Relaxed structures from a DFT study of CH3C(CH)NCHCHN adsorbed on Al/Ni-terminated NiAl(110)

They can include metastable forms and reference structures, such as a clean host or a free molecule. Learned potentials proposed many of the starting structures, and made any amorphous part.

A slab (Al32C5H6N2Ni32), relaxed in rev-vdW-DF2 with the first 32 atoms held:
77
Lattice="9.9787 0 0 -3.3262 9.408 0 0 0 25" pbc="T T F"
Ni 0 0 6
Al 2.495 0 6
Ni 4.989 0 6
Al 7.484 0 6
Al -0.832 2.352 6
Ni 1.663 2.352 6
Al 4.158 2.352 6
Ni 6.652 2.352 6
Ni -1.663 4.704 6
Al 0.832 4.704 6
Ni 3.326 4.704 6
Al 5.821 4.704 6
Al -2.495 7.056 6
Ni 0 7.056 6
Al 2.495 7.056 6
Ni 4.989 7.056 6
Al 0.832 1.176 8.037
Ni 3.326 1.176 8.037
Al 5.821 1.176 8.037
Ni 8.316 1.176 8.037
Ni 0 3.528 8.037
Al 2.495 3.528 8.037
Ni 4.989 3.528 8.037
Al 7.484 3.528 8.037
Al -0.832 5.88 8.037
Ni 1.663 5.88 8.037
Al 4.158 5.88 8.037
Ni 6.653 5.88 8.037
Ni -1.663 8.232 8.037
Al 0.832 8.232 8.037
Ni 3.326 8.232 8.037
Al 5.821 8.232 8.037
Al 4.165 2.347 10.027
Al -0.827 2.375 10.016
Ni 1.68 2.357 10.014
Al 0.813 4.717 10.021
Ni 3.327 4.688 10.014
Ni 8.298 4.721 10.028
Al 2.474 7.044 10.017
Ni -0.022 7.067 10.028
Al 7.479 7.059 10.039
Al 2.515 0.015 10.082
Ni 5.028 0.037 10.147
Ni 6.63 2.303 10.147
Al 5.813 4.68 10.082
Ni 4.99 7.068 10.073
Al 4.174 9.396 10.067
Ni 6.641 9.403 10.072
Ni 3.399 1.267 12.049
Ni 8.51 1.417 12.044
Ni 4.93 3.432 12.05
Ni 0.022 3.563 11.958
Ni 1.637 5.848 11.959
Ni 6.643 5.921 11.981
Ni 3.163 7.969 12.046
Ni -1.706 8.227 11.98
Al 0.923 1.198 12.14
Al 2.448 3.561 12.09
Al 7.49 3.606 12.146
Al 4.167 5.788 12.14
Al 0.76 8.202 12.147
Al -0.844 5.889 12.169
Al 5.807 8.242 12.166
Al 6.042 1.017 12.286
N 4.394 9.243 13.051
C 3.819 2.585 13.576
H 3.026 3.149 14.119
N 5.717 1.26 14.177
C 4.292 9.331 14.434
C 4.662 2.017 14.559
C 6.603 0.644 15.014
H 5.031 8.819 15.06
C 4.411 2.227 16.023
H 6.506 0.726 16.097
H 3.534 2.864 16.184
H 4.242 1.264 16.532
H 5.281 2.701 16.506

A slab (Al32C5H6N2Ni32), relaxed in rev-vdW-DF2 with the first 32 atoms held:
77
Lattice="9.9787 0 0 -3.3262 9.408 0 0 0 25" pbc="T T F"
Ni 0 0 6
Al 2.495 0 6
Ni 4.989 0 6
Al 7.484 0 6
Al -0.832 2.352 6
Ni 1.663 2.352 6
Al 4.158 2.352 6
Ni 6.652 2.352 6
Ni -1.663 4.704 6
Al 0.832 4.704 6
Ni 3.326 4.704 6
Al 5.821 4.704 6
Al -2.495 7.056 6
Ni 0 7.056 6
Al 2.495 7.056 6
Ni 4.989 7.056 6
Al 0.832 1.176 8.037
Ni 3.326 1.176 8.037
Al 5.821 1.176 8.037
Ni 8.316 1.176 8.037
Ni 0 3.528 8.037
Al 2.495 3.528 8.037
Ni 4.989 3.528 8.037
Al 7.484 3.528 8.037
Al -0.832 5.88 8.037
Ni 1.663 5.88 8.037
Al 4.158 5.88 8.037
Ni 6.653 5.88 8.037
Ni -1.663 8.232 8.037
Al 0.832 8.232 8.037
Ni 3.326 8.232 8.037
Al 5.821 8.232 8.037
Al 7.498 0.007 10.029
Al 9.146 2.344 10.035
Ni 6.659 2.352 10.016
Al 5.831 4.707 10.028
Ni 8.309 4.703 10.02
Al -2.489 7.037 10.015
Ni 0.032 7.022 10.037
Al 2.516 7.051 10.034
Ni -3.292 9.403 10.042
Ni 4.981 0.015 10.056
Al 4.147 2.348 10.07
Ni 1.653 2.356 10.053
Al 0.857 4.699 10.105
Ni 4.985 7.056 10.052
Al -0.83 9.405 10.053
Ni 3.328 4.662 10.158
Ni -0.083 3.505 11.935
Ni 5.047 3.557 11.93
Ni -1.683 8.13 11.924
Ni 3.377 8.307 11.943
Ni 3.43 1.087 12.003
Ni 8.312 1.157 11.972
Ni 6.693 5.872 11.962
Ni 1.702 6.036 12.049
Al 0.805 8.23 12.097
Al 0.766 1.127 12.181
Al 5.858 1.202 12.153
Al 7.481 3.519 12.181
Al -0.797 5.845 12.16
Al 4.261 5.881 12.179
Al 5.854 8.225 12.155
Al 2.428 3.559 12.437
N 2.124 1.814 13.275
C 2.84 6.382 13.65
H 2.963 7.391 14.075
N 2.79 4.1 14.296
C 2.423 1.83 14.621
C 2.99 5.389 14.641
H 2.348 0.916 15.219
C 2.784 3.036 15.164
C 3.371 5.737 16.05
H 3.019 3.163 16.221
H 3.535 6.815 16.155
H 4.294 5.21 16.345
H 2.581 5.433 16.756

A slab (Al32C5H6N2Ni32), relaxed in rev-vdW-DF2 with the first 32 atoms held:
77
Lattice="9.9787 0 0 -3.3262 9.408 0 0 0 25" pbc="T T F"
Ni 0 0 6
Al 2.495 0 6
Ni 4.989 0 6
Al 7.484 0 6
Al -0.832 2.352 6
Ni 1.663 2.352 6
Al 4.158 2.352 6
Ni 6.652 2.352 6
Ni -1.663 4.704 6
Al 0.832 4.704 6
Ni 3.326 4.704 6
Al 5.821 4.704 6
Al -2.495 7.056 6
Ni 0 7.056 6
Al 2.495 7.056 6
Ni 4.989 7.056 6
Al 0.832 1.176 8.037
Ni 3.326 1.176 8.037
Al 5.821 1.176 8.037
Ni 8.316 1.176 8.037
Ni 0 3.528 8.037
Al 2.495 3.528 8.037
Ni 4.989 3.528 8.037
Al 7.484 3.528 8.037
Al -0.832 5.88 8.037
Ni 1.663 5.88 8.037
Al 4.158 5.88 8.037
Ni 6.653 5.88 8.037
Ni -1.663 8.232 8.037
Al 0.832 8.232 8.037
Ni 3.326 8.232 8.037
Al 5.821 8.232 8.037
Ni 0.004 0.013 10.039
Al 2.479 0.007 10.014
Al 4.167 2.338 10.044
Al 0.856 4.7 10.046
Al 5.843 4.698 10.01
Al 2.483 7.027 10.036
Ni 0.01 7.051 10.015
Ni 4.993 7.065 10.012
Ni 1.639 9.39 10.011
Al 4.149 9.391 10.041
Ni 6.686 2.331 10.064
Ni -1.623 4.717 10.054
Ni 3.329 4.676 10.058
Al -2.495 7.076 10.05
Ni 1.63 2.343 10.198
Al -0.803 2.367 10.161
Ni 5.07 3.549 11.939
Ni 3.264 8.167 11.93
Ni -1.61 8.302 11.939
Ni 3.282 1.127 11.954
Ni 8.149 1.132 11.995
Ni 6.638 5.832 11.953
Ni 1.616 5.945 12.019
Al 5.742 1.159 12.136
Al 7.502 3.528 12.135
Ni -0.005 3.816 12.106
Al 4.187 5.884 12.11
Al -0.915 6.018 12.121
Al 5.816 8.109 12.124
Al 2.693 3.476 12.188
Al 0.823 8.255 12.173
Al 0.834 1.28 12.513
N 9.398 0.164 13.247
C 1.513 4.348 13.505
H 1.717 5.372 13.909
N 0.451 2.315 14.224
C 0.609 3.665 14.356
C 9.105 0.44 14.56
C -0.35 1.598 15.075
H 5.142 9.177 15.144
H 0.055 5.461 15.403
C -0.055 4.375 15.507
H -1.127 4.135 15.567
H -0.6 1.969 16.069
H 0.408 4.072 16.462
